Relaxed surfaces of Rb4La4ReTa6SbO28 (P1)

Miller indices refer to the conventional cell with roughly a = 7.8 Å, b = 7.8 Å, c = 11.1 Å, alpha = 90.0°, beta = 88.9°, gamma = 90.0°. A slab's termination, or an adsorbate's site, needn't be the most stable one. Unless it was free, the lattice is the bulk crystal's, which may come from another functional.

A (001) slab (4 La, 28 O, 4 Rb, 1 Re, 1 Sb and 6 Ta atoms), relaxed in r2SCAN with the first 23 atoms held:
44
Lattice="7.777 0 0 0.0016 7.7977 0 0 0 26.8687" pbc="T T F"
O 4.141 2.414 11.542
O 7.737 2.388 11.503
O 0.257 6.31 11.524
O 3.833 6.273 11.534
O 5.963 0.321 11.706
O 2.056 4.233 11.723
O 3.76 0.439 13.214
O 4.316 4.34 13.343
O 7.604 4.338 13.332
La 2.062 2.338 13.378
La 5.957 2.458 13.405
La 5.955 6.18 13.382
La 2.063 6.304 13.381
O 0.311 0.44 13.454
O 5.915 0.465 14.991
O 2.085 4.367 14.974
O 0.192 2.407 15.158
O 3.959 2.379 15.156
O 0.093 6.251 15.164
O 4.055 6.274 15.166
O 2.098 0.369 15.347
Re 0.113 0.425 15.46
O 5.952 4.259 15.462
Rb 2.134 2.19 8.422
Rb 5.856 6.188 8.445
O 4.14 0.412 9.327
O 7.727 0.397 9.279
O 0.326 4.305 9.313
O 3.804 4.3 9.307
Ta 0.084 0.435 11.033
Ta 0.128 4.334 11.07
Ta 3.99 4.337 11.066
Sb 4.005 0.44 11.165
O 5.949 4.582 11.197
O 2.008 0.678 11.332
Ta 4.028 0.433 15.616
Ta 0.151 4.326 15.6
Ta 4.002 4.332 15.596
O 7.736 0.463 17.164
O 4.173 0.451 17.383
O 0.303 4.341 17.378
O 3.826 4.341 17.372
Rb 5.927 2.589 18.157
Rb 2.085 6.372 18.15
